Relaxed structures from a DFT study of an O dangling bond (backed by three Hf) near the interface of amorphous HfO2 on monolayer WS2

They can include metastable forms and reference structures, such as a clean host or a free molecule. Learned potentials proposed many of the starting structures, and made any amorphous part.

A periodic cell (H7Hf46O96S32W16, charge -1), relaxed in r2SCAN+rVV10:
197
Lattice="12.6808 0 0 0 10.9819 0 0 0 19.6542" pbc="T T T"
S 1.377 1.46 1.54
S 4.526 1.464 1.546
S 7.695 1.46 1.514
S 10.892 1.465 1.534
S 6.112 4.2 1.529
S 9.304 4.185 1.518
S 12.482 4.191 1.528
S 1.385 6.945 1.523
S 7.696 6.946 1.504
S 10.891 6.932 1.49
S 2.968 9.709 1.533
S 6.115 9.709 1.546
S 9.302 9.717 1.513
S 12.49 9.705 1.495
S 2.953 4.201 1.563
S 4.522 6.965 1.556
W 10.903 8.772 3.043
W 2.95 0.547 3.115
W 12.468 0.534 3.091
W 6.121 0.551 3.103
W 9.289 0.554 3.076
W 1.37 3.282 3.12
W 4.543 3.289 3.114
W 7.71 3.292 3.079
W 10.886 3.295 3.098
W 2.957 6.036 3.114
W 6.124 6.037 3.089
W 9.292 6.029 3.057
W 12.474 6.03 3.077
W 1.377 8.778 3.078
W 4.542 8.787 3.111
W 7.708 8.776 3.071
S 9.292 4.217 4.647
S 10.867 6.946 4.606
S 7.721 6.952 4.635
S 9.315 9.671 4.592
S 12.47 9.672 4.627
S 1.345 1.442 4.668
S 4.54 1.459 4.681
S 7.71 1.47 4.654
S 10.861 1.453 4.653
S 2.964 4.206 4.687
S 6.14 4.213 4.657
S 12.461 4.219 4.665
S 1.366 6.953 4.658
S 4.553 6.952 4.671
S 2.947 9.689 4.669
S 6.143 9.695 4.668
H 9.18 10.135 6.733
H 11.276 7.452 6.995
O 2.495 2.054 7.228
O 11.714 10.721 7.309
O 12.01 2.562 7.357
H 6.286 5.389 7.446
O 12.162 7.565 7.36
O 9.046 10.834 7.385
O 1.603 4.758 7.615
O 6.671 6.28 7.551
Hf 10.51 1.362 7.669
O 3.62 6.601 7.67
O 5.363 3.853 7.818
O 4.286 9.797 7.833
O 1.875 9.814 7.965
O 8.945 2.764 8.148
Hf 3.119 0.553 8.342
O 5.204 1.082 8.265
Hf 1.003 2.855 8.323
Hf 3.615 4.686 8.291
O 11.046 5.049 8.291
Hf 12.585 9.388 8.368
O 7.546 8.939 8.5
Hf 0.135 5.852 8.568
Hf 3.224 8.226 8.639
Hf 6.714 2.596 8.67
Hf 5.97 10.192 8.861
O 1.29 7.532 9.092
O 7.49 0.626 9.317
O 1.026 1.127 9.3
Hf 7.185 6.999 9.267
O 9.099 6.418 9.373
O 10.678 8.801 9.408
Hf 9.082 10.023 9.44
O 10.456 0.66 9.525
Hf 9.599 4.349 9.456
O 2.974 3.165 9.595
O 7.457 4.426 9.595
O 5.271 8.06 9.579
O 0.561 4.245 9.878
O 3.705 5.51 10.183
O 3.137 0.188 10.347
O 0.378 9.737 10.35
O 5.972 2.525 10.527
O 11.082 3.152 10.525
O 12.192 6.528 10.469
O 3.04 8.298 10.771
O 5.739 10.543 10.797
Hf 10.187 7.292 10.923
O 8.421 8.493 10.867
O 8.507 2.62 11.109
O 6.48 6.21 11.129
Hf 1.127 0.524 11.187
Hf 0.836 7.981 11.165
O 10.226 5.295 11.339
Hf 4.602 6.963 11.292
Hf 10.262 1.566 11.353
O 8.85 10.885 11.365
Hf 7.069 1.032 11.455
Hf 2.95 3.957 11.462
Hf 6.854 4.138 11.574
Hf 12.162 4.638 11.603
Hf 3.996 10.162 11.871
O 1.494 5.345 11.985
O 1.769 2.284 12.106
O 11.594 8.248 12.134
O 12.018 0.764 12.242
O 4.883 4.195 12.314
O 5.205 8.578 12.512
O 2.012 10.202 12.481
Hf 8.242 9.258 12.776
O 9.252 7.352 13.01
O 1.486 7.844 13.025
O 4.489 0.591 13.095
O 6.819 2.395 13.099
O 8.192 4.648 13.076
O 3.738 6.512 13.131
O 7.092 10.824 13.207
O 9.779 1.658 13.351
O 12.264 3.554 13.366
O 9.925 9.794 13.563
O 2.781 3.979 13.708
O 12.168 6.129 13.661
Hf 1.776 6.035 13.978
Hf 1.297 2.57 14.142
Hf 11.036 7.905 14.063
Hf 11.157 0.326 14.161
O 6.01 5.918 14.215
Hf 8.511 2.983 14.314
Hf 4.999 7.701 14.343
Hf 8.039 6.257 14.419
O 7.165 8.284 14.42
Hf 1.588 9.414 14.382
Hf 5.877 0.861 14.469
Hf 4.638 4.42 14.453
O 12.234 9.544 14.575
O 1.688 0.511 14.674
O 3.545 9.074 14.845
O 4.777 2.472 15.172
Hf 11.547 4.751 15.17
O 9.979 6.141 15.159
O 0.925 4.531 15.322
O 12.422 1.737 15.367
O 1.369 7.499 15.378
O 10.165 3.246 15.493
O 7.794 4.501 15.549
O 3.44 5.805 15.475
O 7.506 1.756 15.583
O 5.694 10.279 15.712
O 10.167 0.508 15.846
O 9.896 8.685 15.913
O 2.251 2.564 16.12
O 11.979 6.527 16.411
O 5.228 7.767 16.374
O 7.836 6.907 16.511
O 5.278 4.477 16.635
Hf 7.067 8.866 16.598
O 1.635 9.644 16.65
Hf 1.266 0.694 16.723
Hf 3.886 9.484 16.856
Hf 11.204 2.069 17.057
Hf 4.218 2.432 17.127
Hf 10.165 7.083 17.127
O 11.816 4.07 17.172
Hf 0.823 7.702 17.244
O 8.059 10.489 17.221
O 3.327 0.504 17.32
Hf 1.214 3.958 17.295
O 12.06 0.1 17.434
Hf 7.185 5.046 17.36
Hf 3.796 5.963 17.449
Hf 10.247 10.152 17.387
Hf 7.727 1.527 17.546
O 3.056 7.888 17.817
O 1.62 5.897 17.853
O 11.61 8.434 17.948
O 5.781 1.55 17.967
O 0.535 2.193 18.028
O 3.233 3.973 18.07
O 9.733 1.258 18.226
O 7.809 3.414 18.184
O 5.639 9.371 18.173
O 9.166 5.632 18.253
O 8.974 8.473 18.305
O 5.652 6.092 18.541
H 9.542 4.836 18.646
H 5.844 10.225 18.582
H 5.805 6.936 18.984
H 8.859 8.272 19.238

A periodic cell (H7Hf46O96S32W16, net moment 1 μB), relaxed in r2SCAN+rVV10:
197
Lattice="12.6808 0 0 0 10.9819 0 0 0 19.6542" pbc="T T T"
S 7.711 1.449 1.532
S 10.907 1.45 1.546
S 6.128 4.19 1.547
S 9.317 4.174 1.532
S 12.501 4.177 1.546
S 1.404 6.928 1.548
S 7.712 6.932 1.523
S 10.908 6.918 1.508
S 9.318 9.701 1.53
S 12.508 9.687 1.515
S 1.396 1.445 1.558
S 4.545 1.45 1.567
S 2.973 4.187 1.585
S 4.541 6.948 1.579
S 2.985 9.691 1.56
S 6.131 9.692 1.567
W 2.966 0.534 3.135
W 6.139 0.536 3.12
W 9.305 0.54 3.087
W 12.483 0.52 3.105
W 1.388 3.266 3.138
W 4.561 3.275 3.133
W 7.725 3.281 3.093
W 10.9 3.282 3.107
W 2.975 6.021 3.137
W 6.142 6.024 3.108
W 9.307 6.016 3.071
W 12.487 6.015 3.095
W 1.393 8.761 3.102
W 4.558 8.77 3.133
W 7.725 8.763 3.087
W 10.919 8.759 3.059
S 10.882 6.931 4.619
S 9.332 9.661 4.604
S 12.482 9.662 4.64
S 1.363 1.428 4.679
S 4.559 1.445 4.695
S 10.877 1.441 4.658
S 7.731 1.456 4.665
S 2.981 4.188 4.701
S 6.16 4.199 4.672
S 9.31 4.204 4.658
S 12.474 4.2 4.675
S 1.38 6.934 4.675
S 4.574 6.935 4.69
S 7.741 6.938 4.65
S 2.965 9.673 4.684
S 6.163 9.681 4.682
H 9.241 10.136 6.757
H 11.209 7.448 7.089
O 2.481 2.047 7.198
O 12.011 2.56 7.331
O 11.702 10.717 7.284
H 6.286 5.395 7.446
O 12.13 7.567 7.353
O 9.045 10.845 7.378
O 6.673 6.287 7.532
O 1.599 4.762 7.598
O 3.611 6.611 7.647
Hf 10.509 1.367 7.691
O 5.357 3.86 7.801
O 4.279 9.803 7.823
O 1.867 9.819 7.945
O 8.944 2.764 8.14
Hf 3.111 0.555 8.336
O 5.198 1.087 8.252
Hf 0.997 2.859 8.315
Hf 3.612 4.696 8.285
O 11.04 5.053 8.278
Hf 12.577 9.39 8.364
O 7.541 8.944 8.494
Hf 0.129 5.855 8.564
Hf 3.217 8.232 8.631
Hf 6.707 2.599 8.668
Hf 5.963 10.196 8.856
O 1.278 7.543 9.073
O 7.485 0.631 9.309
O 1.019 1.13 9.287
Hf 7.179 7.004 9.26
O 9.094 6.424 9.366
O 10.67 8.803 9.396
Hf 9.074 10.026 9.445
O 10.467 0.652 9.533
Hf 9.593 4.356 9.453
O 2.966 3.164 9.57
O 7.451 4.43 9.584
O 5.263 8.063 9.568
O 0.554 4.247 9.864
O 3.698 5.512 10.17
O 3.128 0.188 10.336
O 0.369 9.742 10.34
O 5.963 2.531 10.52
O 11.077 3.154 10.514
O 12.189 6.53 10.462
O 3.031 8.297 10.762
O 5.731 10.549 10.791
Hf 10.181 7.296 10.921
O 8.416 8.498 10.863
O 8.501 2.626 11.102
O 6.473 6.215 11.119
Hf 1.117 0.527 11.18
Hf 0.829 7.986 11.159
O 10.221 5.297 11.331
Hf 4.593 6.966 11.288
Hf 10.257 1.573 11.357
O 8.844 10.892 11.363
Hf 7.061 1.038 11.453
Hf 2.944 3.953 11.453
Hf 6.848 4.145 11.569
Hf 12.157 4.639 11.598
Hf 3.989 10.167 11.866
O 1.492 5.342 11.974
O 1.762 2.287 12.094
O 11.587 8.254 12.128
O 12.012 0.767 12.242
O 4.876 4.205 12.305
O 5.198 8.581 12.503
O 2.003 10.205 12.472
Hf 8.237 9.263 12.774
O 9.247 7.356 13.007
O 1.477 7.846 13.017
O 4.482 0.599 13.087
O 6.811 2.402 13.094
O 8.183 4.654 13.073
O 3.733 6.518 13.13
O 7.084 10.829 13.203
O 9.773 1.663 13.351
O 12.257 3.553 13.358
O 12.16 6.128 13.646
O 9.92 9.799 13.565
O 2.777 3.979 13.697
Hf 1.772 6.036 13.97
Hf 1.293 2.572 14.135
Hf 11.034 7.907 14.059
Hf 11.151 0.329 14.162
O 6.003 5.923 14.216
Hf 8.504 2.99 14.311
Hf 4.995 7.708 14.338
Hf 4.632 4.423 14.447
Hf 8.033 6.262 14.417
O 7.16 8.291 14.417
Hf 1.583 9.418 14.374
Hf 5.869 0.867 14.463
O 12.229 9.547 14.575
O 1.683 0.516 14.669
O 3.543 9.084 14.839
O 4.775 2.479 15.174
Hf 11.541 4.754 15.161
O 9.971 6.144 15.156
O 0.918 4.533 15.313
O 12.419 1.742 15.369
O 1.376 7.502 15.37
O 10.159 3.25 15.493
O 3.43 5.796 15.474
O 7.499 1.761 15.579
O 7.789 4.507 15.552
O 5.69 10.287 15.714
O 10.161 0.515 15.851
O 9.889 8.694 15.918
O 2.249 2.569 16.118
O 11.974 6.544 16.388
O 5.221 7.773 16.372
O 7.83 6.916 16.514
O 5.273 4.482 16.644
Hf 7.062 8.877 16.591
O 1.632 9.648 16.645
Hf 1.262 0.699 16.719
Hf 3.879 9.488 16.851
Hf 11.2 2.077 17.056
Hf 4.215 2.437 17.127
Hf 10.161 7.086 17.121
O 11.811 4.081 17.169
Hf 0.819 7.707 17.232
O 8.056 10.494 17.235
O 3.322 0.509 17.324
Hf 1.209 3.964 17.287
O 12.057 0.105 17.44
Hf 7.176 5.055 17.359
Hf 3.79 5.966 17.445
Hf 10.245 10.155 17.387
Hf 7.725 1.537 17.538
O 3.053 7.893 17.821
O 1.611 5.902 17.853
O 5.78 1.555 17.975
O 0.532 2.201 18.031
O 11.611 8.432 17.954
O 3.226 3.976 18.079
O 9.729 1.271 18.235
O 7.799 3.424 18.194
O 5.634 9.381 18.177
O 9.165 5.641 18.265
O 8.981 8.476 18.316
H 9.545 4.822 18.604
O 5.644 6.115 18.552
H 5.839 10.251 18.552
H 5.795 7 18.91
H 8.874 8.243 19.242

A periodic cell (H7Hf46O96S32W16, charge -1), relaxed in HSE06+D3(BJ):
197
Lattice="12.6808 0 0 0 10.9819 0 0 0 19.6542" pbc="T T T"
S 1.328 1.492 1.545
S 4.484 1.496 1.549
S 7.654 1.494 1.533
S 6.072 4.232 1.542
S 9.258 4.22 1.538
S 12.431 4.224 1.54
S 1.335 6.977 1.528
S 7.654 6.979 1.521
S 10.842 6.965 1.51
S 2.921 9.741 1.535
S 9.252 9.749 1.535
S 12.438 9.739 1.507
S 10.842 1.5 1.551
S 2.907 4.232 1.562
S 4.482 6.995 1.558
S 6.072 9.741 1.552
W 10.855 8.806 3.047
W 2.904 0.58 3.102
W 6.075 0.582 3.098
W 9.243 0.586 3.082
W 12.424 0.568 3.088
W 1.324 3.315 3.109
W 4.496 3.321 3.103
W 7.664 3.325 3.084
W 10.84 3.328 3.101
W 2.911 6.068 3.099
W 6.079 6.069 3.086
W 9.245 6.063 3.064
W 12.428 6.063 3.075
W 1.331 8.811 3.069
W 4.495 8.82 3.1
W 7.66 8.808 3.073
S 1.306 1.477 4.646
S 7.661 1.5 4.642
S 10.821 1.485 4.64
S 6.088 4.245 4.64
S 9.246 4.25 4.639
S 12.421 4.251 4.647
S 1.325 6.987 4.633
S 4.502 6.985 4.647
S 7.671 6.984 4.625
S 10.826 6.981 4.598
S 2.901 9.723 4.642
S 6.09 9.727 4.648
S 9.266 9.703 4.584
S 12.429 9.707 4.61
S 4.492 1.492 4.656
S 2.917 4.239 4.657
H 9.18 10.145 6.726
H 11.314 7.443 6.953
O 2.494 2.034 7.227
O 12.184 7.563 7.343
O 11.72 10.716 7.311
O 12.014 2.555 7.366
O 9.056 10.828 7.388
H 6.301 5.384 7.466
O 1.615 4.751 7.625
O 6.699 6.266 7.558
Hf 10.521 1.354 7.674
O 3.619 6.593 7.689
O 5.374 3.856 7.84
O 4.287 9.794 7.842
O 1.879 9.807 7.959
O 8.96 2.76 8.149
Hf 3.115 0.543 8.342
O 5.21 1.075 8.265
Hf 1.014 2.851 8.32
Hf 3.625 4.683 8.313
O 11.049 5.069 8.281
Hf 12.589 9.381 8.365
O 7.547 8.944 8.51
Hf 0.14 5.849 8.567
Hf 3.223 8.226 8.636
Hf 6.723 2.592 8.681
Hf 5.971 10.198 8.861
O 1.285 7.538 9.093
O 7.493 0.619 9.324
O 1.049 1.128 9.305
Hf 7.193 7.007 9.267
Hf 9.617 4.35 9.445
O 9.096 6.41 9.382
O 10.685 8.791 9.403
Hf 9.091 10.016 9.441
O 10.457 0.65 9.527
O 2.965 3.173 9.603
O 7.482 4.393 9.61
O 5.277 8.05 9.575
O 0.535 4.237 9.861
O 3.721 5.488 10.206
O 3.144 0.174 10.348
O 0.383 9.739 10.345
O 5.986 2.515 10.536
O 11.07 3.147 10.534
O 12.214 6.521 10.473
O 3.049 8.286 10.758
O 5.745 10.528 10.796
Hf 10.203 7.284 10.915
O 8.444 8.485 10.871
O 8.506 2.592 11.136
O 6.48 6.194 11.112
Hf 1.142 0.517 11.188
Hf 0.843 7.988 11.164
O 10.245 5.294 11.33
Hf 4.61 6.961 11.284
Hf 10.264 1.556 11.357
O 8.855 10.872 11.366
Hf 7.074 1.019 11.461
Hf 2.979 3.937 11.484
Hf 6.871 4.122 11.582
Hf 12.173 4.627 11.599
Hf 4.008 10.159 11.873
O 1.507 5.302 11.991
O 1.792 2.266 12.116
O 11.605 8.235 12.127
O 12.027 0.761 12.235
O 4.908 4.168 12.334
O 5.194 8.562 12.514
O 2.022 10.184 12.474
Hf 8.264 9.25 12.777
O 9.264 7.348 13.016
O 1.508 7.824 13.015
O 4.518 0.587 13.084
O 6.838 2.377 13.111
O 8.202 4.638 13.088
O 3.758 6.483 13.126
O 7.104 10.806 13.205
O 9.798 1.649 13.354
O 12.284 3.55 13.365
O 9.942 9.784 13.565
O 2.801 3.964 13.715
O 12.186 6.123 13.674
Hf 1.786 6.019 13.972
Hf 1.31 2.561 14.142
Hf 11.048 7.902 14.055
Hf 11.177 0.318 14.154
O 6.029 5.909 14.222
Hf 8.532 2.974 14.319
Hf 5.003 7.679 14.337
Hf 8.059 6.251 14.433
O 7.174 8.272 14.417
Hf 1.601 9.396 14.376
Hf 5.896 0.859 14.463
Hf 4.654 4.414 14.458
O 12.253 9.539 14.546
O 1.696 0.493 14.671
O 3.558 9.058 14.841
O 4.797 2.463 15.18
Hf 11.569 4.745 15.177
O 10.005 6.148 15.166
O 0.943 4.51 15.32
O 12.44 1.723 15.361
O 1.363 7.487 15.367
O 10.188 3.241 15.486
O 3.456 5.8 15.471
O 7.527 1.744 15.585
O 7.822 4.502 15.557
O 5.701 10.275 15.707
O 10.193 0.494 15.842
O 9.966 8.669 15.917
O 2.265 2.542 16.116
O 5.231 7.765 16.368
O 12.006 6.473 16.456
O 7.85 6.918 16.525
O 5.295 4.476 16.632
Hf 7.049 8.868 16.583
O 1.657 9.626 16.64
Hf 1.287 0.677 16.716
Hf 3.889 9.463 16.851
Hf 11.228 2.046 17.05
Hf 4.236 2.405 17.128
Hf 10.208 7.077 17.14
O 11.841 4.031 17.168
Hf 0.853 7.674 17.244
O 8.079 10.457 17.222
O 3.339 0.487 17.32
Hf 1.232 3.934 17.292
O 12.082 0.089 17.432
Hf 7.207 5.039 17.364
Hf 3.811 5.938 17.448
Hf 10.279 10.138 17.381
Hf 7.748 1.506 17.544
O 3.064 7.867 17.812
O 1.655 5.867 17.856
O 11.673 8.416 17.945
O 5.802 1.532 17.965
O 0.562 2.169 18.022
O 3.253 3.946 18.061
O 9.749 1.238 18.215
O 7.818 3.396 18.172
O 9.185 5.619 18.248
O 5.639 9.372 18.166
O 9.08 8.476 18.343
O 5.66 6.065 18.547
H 9.557 4.826 18.639
H 5.834 10.229 18.561
H 5.813 6.882 19.029
H 9.009 8.312 19.282

A periodic cell (H7Hf46O96S32W16, net moment 1 μB), relaxed in HSE06+D3(BJ):
197
Lattice="12.6808 0 0 0 10.9819 0 0 0 19.6542" pbc="T T T"
S 1.309 1.362 1.538
S 4.465 1.366 1.541
S 7.636 1.363 1.523
S 10.825 1.369 1.548
S 6.05 4.105 1.529
S 9.241 4.095 1.527
S 12.413 4.097 1.531
S 1.316 6.849 1.523
S 10.823 6.84 1.504
S 7.636 6.852 1.516
S 2.902 9.611 1.53
S 6.051 9.607 1.547
S 9.232 9.617 1.536
S 12.419 9.608 1.503
S 2.886 4.102 1.556
S 4.458 6.866 1.554
W 10.836 8.676 3.045
W 2.886 0.45 3.096
W 12.409 0.437 3.083
W 6.056 0.452 3.089
W 9.222 0.457 3.077
W 1.305 3.186 3.102
W 4.476 3.192 3.095
W 7.645 3.196 3.07
W 10.823 3.204 3.091
W 2.889 5.937 3.094
W 6.059 5.939 3.077
W 9.227 5.936 3.058
W 12.409 5.936 3.068
W 1.312 8.681 3.065
W 4.474 8.691 3.096
W 7.637 8.678 3.071
S 1.291 1.349 4.641
S 4.474 1.363 4.647
S 7.639 1.374 4.632
S 10.805 1.358 4.629
S 6.07 4.114 4.628
S 9.225 4.119 4.629
S 12.404 4.126 4.637
S 1.305 6.857 4.629
S 4.482 6.853 4.638
S 7.65 6.852 4.618
S 10.808 6.851 4.595
S 2.881 9.594 4.638
S 6.068 9.599 4.644
S 9.242 9.574 4.581
S 12.411 9.575 4.602
S 2.897 4.109 4.651
H 9.032 10.102 6.691
H 11.253 7.429 6.968
O 2.471 2.033 7.239
O 12.056 2.572 7.344
O 11.9 10.645 7.274
H 6.284 5.449 7.449
O 12.12 7.51 7.376
O 9.152 10.775 7.365
Hf 10.738 1.181 7.547
O 1.577 4.77 7.631
O 6.696 6.317 7.573
O 3.614 6.634 7.651
O 5.298 3.9 7.806
O 4.291 9.8 7.84
O 1.891 9.773 7.979
O 8.938 2.682 8.102
Hf 3.071 0.518 8.331
O 5.144 1.101 8.277
Hf 3.574 4.751 8.301
Hf 1.036 2.861 8.353
O 10.985 4.991 8.359
Hf 12.64 9.275 8.43
O 7.545 8.992 8.504
Hf 0.078 5.82 8.582
Hf 6.54 2.61 8.684
Hf 3.235 8.231 8.653
Hf 5.96 10.226 8.86
O 1.273 7.516 9.077
O 7.483 0.699 9.257
O 1.042 1.122 9.317
Hf 7.185 7.059 9.279
O 10.69 8.843 9.425
Hf 9.09 10.06 9.419
O 10.463 0.715 9.451
O 9.086 6.434 9.454
O 2.951 3.224 9.601
O 7.459 4.394 9.579
Hf 9.591 4.406 9.629
O 5.28 8.093 9.593
O 0.551 4.261 9.907
O 3.698 5.555 10.188
O 3.157 0.18 10.336
O 0.439 9.703 10.38
O 12.177 6.546 10.462
O 5.929 2.549 10.551
O 11.093 3.197 10.61
O 3.044 8.288 10.776
O 5.787 10.575 10.792
O 8.44 8.546 10.871
O 8.538 2.653 11.049
Hf 10.201 7.351 10.957
O 6.48 6.229 11.102
Hf 1.165 0.527 11.21
Hf 0.87 7.934 11.198
Hf 10.296 1.569 11.338
Hf 4.605 6.982 11.32
O 8.861 10.934 11.324
O 10.246 5.344 11.397
Hf 7.091 1.078 11.45
Hf 2.944 4 11.474
Hf 6.837 4.171 11.581
Hf 12.187 4.676 11.65
Hf 4.036 10.203 11.876
O 1.508 5.43 11.98
O 1.795 2.307 12.115
O 11.632 8.259 12.142
O 12.036 0.773 12.212
O 4.883 4.261 12.31
O 5.216 8.608 12.508
O 2.079 10.254 12.511
Hf 8.266 9.309 12.782
O 9.277 7.409 13.012
O 4.562 0.648 13.053
O 6.861 2.446 13.065
O 8.185 4.696 13.061
O 1.519 7.892 13.05
O 3.766 6.553 13.168
O 7.139 10.887 13.199
O 9.812 1.71 13.317
O 12.315 3.597 13.386
O 9.959 9.842 13.538
O 2.788 4.039 13.699
O 12.2 6.168 13.681
Hf 1.79 6.083 14.007
Hf 11.06 7.96 14.073
Hf 11.186 0.376 14.154
Hf 1.333 2.61 14.16
O 6.031 5.975 14.223
Hf 8.547 3.038 14.302
Hf 8.066 6.305 14.424
Hf 5.033 7.764 14.355
O 7.192 8.331 14.413
Hf 1.614 9.46 14.402
Hf 5.909 0.915 14.463
Hf 4.644 4.493 14.466
O 12.26 9.604 14.55
O 1.716 0.552 14.689
O 3.567 9.11 14.86
O 4.8 2.524 15.156
Hf 11.578 4.8 15.197
O 10.013 6.201 15.157
O 0.952 4.57 15.342
O 12.452 1.774 15.363
O 1.361 7.546 15.394
O 10.199 3.293 15.472
O 7.832 4.555 15.537
O 3.441 5.84 15.498
O 7.536 1.811 15.555
O 5.718 10.315 15.678
O 10.197 0.554 15.829
O 9.97 8.724 15.899
O 2.276 2.604 16.126
O 5.248 7.823 16.386
O 12.001 6.535 16.465
O 7.859 6.962 16.505
O 5.299 4.529 16.619
Hf 7.071 8.922 16.605
Hf 1.297 0.734 16.733
O 1.658 9.683 16.661
Hf 3.899 9.518 16.868
Hf 11.237 2.099 17.052
Hf 4.246 2.47 17.117
Hf 10.193 7.132 17.138
O 11.844 4.085 17.177
O 8.09 10.535 17.183
O 3.352 0.546 17.319
Hf 1.24 3.993 17.311
Hf 0.845 7.732 17.268
O 12.082 0.143 17.428
Hf 7.215 5.091 17.352
Hf 10.276 10.197 17.369
Hf 7.76 1.572 17.523
Hf 3.814 5.995 17.469
O 3.071 7.923 17.824
O 5.815 1.584 17.936
O 1.651 5.928 17.874
O 0.567 2.223 18.028
O 11.638 8.473 17.954
O 3.263 4.005 18.066
O 9.754 1.292 18.206
O 7.832 3.453 18.159
O 9.18 5.676 18.249
O 5.652 9.48 18.158
O 9.008 8.536 18.288
O 5.678 6.094 18.543
H 5.831 10.36 18.511
H 9.55 4.891 18.658
H 5.839 6.858 19.1
H 8.912 8.417 19.234

A periodic cell (H7Hf46O96S32W16, charge +1), relaxed in HSE06+D3(BJ):
197
Lattice="12.6808 0 0 0 10.9819 0 0 0 19.6542" pbc="T T T"
S 1.246 1.43 1.589
S 4.405 1.432 1.593
S 7.575 1.437 1.583
S 10.756 1.439 1.598
S 2.826 4.169 1.606
S 5.992 4.176 1.581
S 9.17 4.167 1.58
S 12.35 4.165 1.587
S 1.254 6.913 1.582
S 4.405 6.927 1.599
S 7.576 6.924 1.563
S 10.76 6.906 1.568
S 2.834 9.674 1.589
S 5.988 9.675 1.597
S 9.158 9.696 1.591
S 12.353 9.675 1.558
W 2.821 0.521 3.146
W 5.993 0.52 3.137
W 9.161 0.528 3.129
W 12.341 0.51 3.131
W 4.416 3.26 3.14
W 7.579 3.27 3.123
W 10.754 3.273 3.137
W 2.832 6.004 3.142
W 6 6.011 3.124
W 9.158 6.006 3.106
W 12.343 6.001 3.122
W 1.243 8.746 3.12
W 7.575 8.749 3.115
W 4.41 8.752 3.141
W 10.767 8.753 3.097
W 1.244 3.25 3.151
S 10.742 6.921 4.637
S 9.177 9.649 4.628
S 12.339 9.654 4.646
S 1.231 1.418 4.682
S 4.413 1.432 4.686
S 7.579 1.443 4.677
S 10.745 1.433 4.669
S 2.838 4.172 4.686
S 6.006 4.187 4.671
S 9.163 4.192 4.673
S 12.336 4.184 4.679
S 1.244 6.918 4.67
S 4.425 6.919 4.68
S 7.588 6.925 4.662
S 2.822 9.659 4.675
S 6.006 9.666 4.68
H 9.334 10.154 6.78
H 11.199 7.448 7.131
O 2.478 2.03 7.155
O 12.033 2.559 7.299
O 12.134 7.579 7.312
O 11.711 10.719 7.256
O 9.074 10.862 7.372
H 6.318 5.401 7.469
O 6.722 6.285 7.519
O 1.624 4.771 7.582
O 3.615 6.623 7.645
Hf 10.536 1.378 7.709
O 5.381 3.882 7.806
O 4.291 9.821 7.808
O 1.879 9.832 7.911
O 8.976 2.771 8.124
O 5.218 1.099 8.232
O 11.052 5.088 8.242
Hf 3.119 0.565 8.319
Hf 1.019 2.871 8.289
Hf 3.636 4.712 8.3
Hf 12.59 9.398 8.348
Hf 0.145 5.867 8.549
O 7.558 8.967 8.491
Hf 3.223 8.254 8.608
Hf 6.728 2.611 8.673
Hf 5.977 10.218 8.843
O 1.276 7.575 9.044
Hf 7.205 7.029 9.247
O 7.503 0.64 9.304
O 1.052 1.149 9.272
Hf 9.626 4.377 9.43
O 9.108 6.434 9.359
O 10.688 8.805 9.372
Hf 9.095 10.033 9.444
O 10.495 0.647 9.538
O 5.283 8.071 9.541
O 2.966 3.183 9.553
O 7.493 4.414 9.586
O 0.533 4.254 9.819
O 3.734 5.497 10.182
O 3.146 0.185 10.318
O 0.385 9.762 10.315
O 5.992 2.54 10.521
O 11.079 3.159 10.502
O 12.229 6.537 10.454
O 3.05 8.298 10.722
O 5.752 10.549 10.775
Hf 10.213 7.3 10.905
O 8.455 8.504 10.856
O 8.513 2.615 11.119
O 6.487 6.216 11.085
Hf 0.849 8.013 11.141
Hf 1.14 0.538 11.165
O 10.255 5.308 11.306
Hf 4.617 6.985 11.255
Hf 7.08 1.041 11.45
Hf 10.273 1.58 11.359
O 8.864 10.896 11.358
Hf 2.999 3.938 11.467
Hf 6.888 4.147 11.572
Hf 12.187 4.636 11.581
Hf 4.015 10.187 11.855
O 1.522 5.295 11.962
O 1.804 2.282 12.087
O 11.613 8.259 12.106
O 12.034 0.781 12.232
O 4.927 4.185 12.319
O 2.027 10.203 12.444
O 5.19 8.577 12.493
Hf 8.274 9.271 12.766
O 4.529 0.631 13.046
O 9.276 7.368 13.005
O 1.522 7.835 12.982
O 6.856 2.401 13.103
O 8.212 4.666 13.092
O 3.769 6.488 13.099
O 7.104 10.822 13.186
O 12.295 3.562 13.344
O 9.804 1.676 13.351
O 12.198 6.136 13.649
O 9.943 9.802 13.574
O 2.82 3.971 13.691
Hf 1.797 6.028 13.944
Hf 11.068 7.923 14.04
Hf 1.327 2.573 14.123
Hf 11.18 0.339 14.156
O 6.048 5.925 14.221
Hf 8.548 3.002 14.323
Hf 4.994 7.681 14.31
Hf 1.614 9.413 14.347
Hf 5.903 0.896 14.432
Hf 4.671 4.429 14.442
Hf 8.079 6.279 14.434
O 7.18 8.293 14.406
O 12.27 9.565 14.522
O 1.72 0.512 14.655
O 3.576 9.084 14.811
O 4.824 2.491 15.182
Hf 11.586 4.765 15.163
O 10.023 6.182 15.162
O 0.96 4.519 15.299
O 1.387 7.501 15.332
O 12.46 1.736 15.358
O 10.205 3.263 15.485
O 3.476 5.811 15.455
O 7.546 1.75 15.578
O 7.855 4.545 15.574
O 5.702 10.322 15.692
O 10.2 0.522 15.853
O 10.043 8.695 15.935
O 2.295 2.558 16.104
O 12.037 6.476 16.441
O 5.228 7.781 16.35
Hf 7.014 8.912 16.527
O 5.327 4.507 16.644
O 7.887 6.997 16.584
O 1.685 9.642 16.616
Hf 1.313 0.695 16.7
Hf 3.883 9.48 16.829
Hf 11.251 2.063 17.044
Hf 4.265 2.409 17.13
Hf 10.26 7.1 17.143
O 11.868 4.043 17.164
Hf 0.905 7.674 17.221
O 3.355 0.505 17.327
Hf 1.26 3.944 17.273
O 8.115 10.398 17.292
O 12.113 0.108 17.438
Hf 7.237 5.066 17.377
Hf 3.844 5.944 17.434
Hf 10.329 10.144 17.39
Hf 7.779 1.497 17.53
O 3.085 7.88 17.814
O 1.696 5.865 17.858
O 5.833 1.518 17.978
O 0.596 2.186 18.026
O 11.791 8.405 17.965
O 3.288 3.945 18.072
O 9.772 1.264 18.233
O 7.813 3.395 18.172
O 9.248 5.608 18.243
O 5.625 9.418 18.154
H 9.649 4.775 18.499
O 9.359 8.511 18.544
H 5.82 10.31 18.471
O 5.681 6.121 18.576
H 5.839 7.018 18.886
H 9.865 8.303 19.333
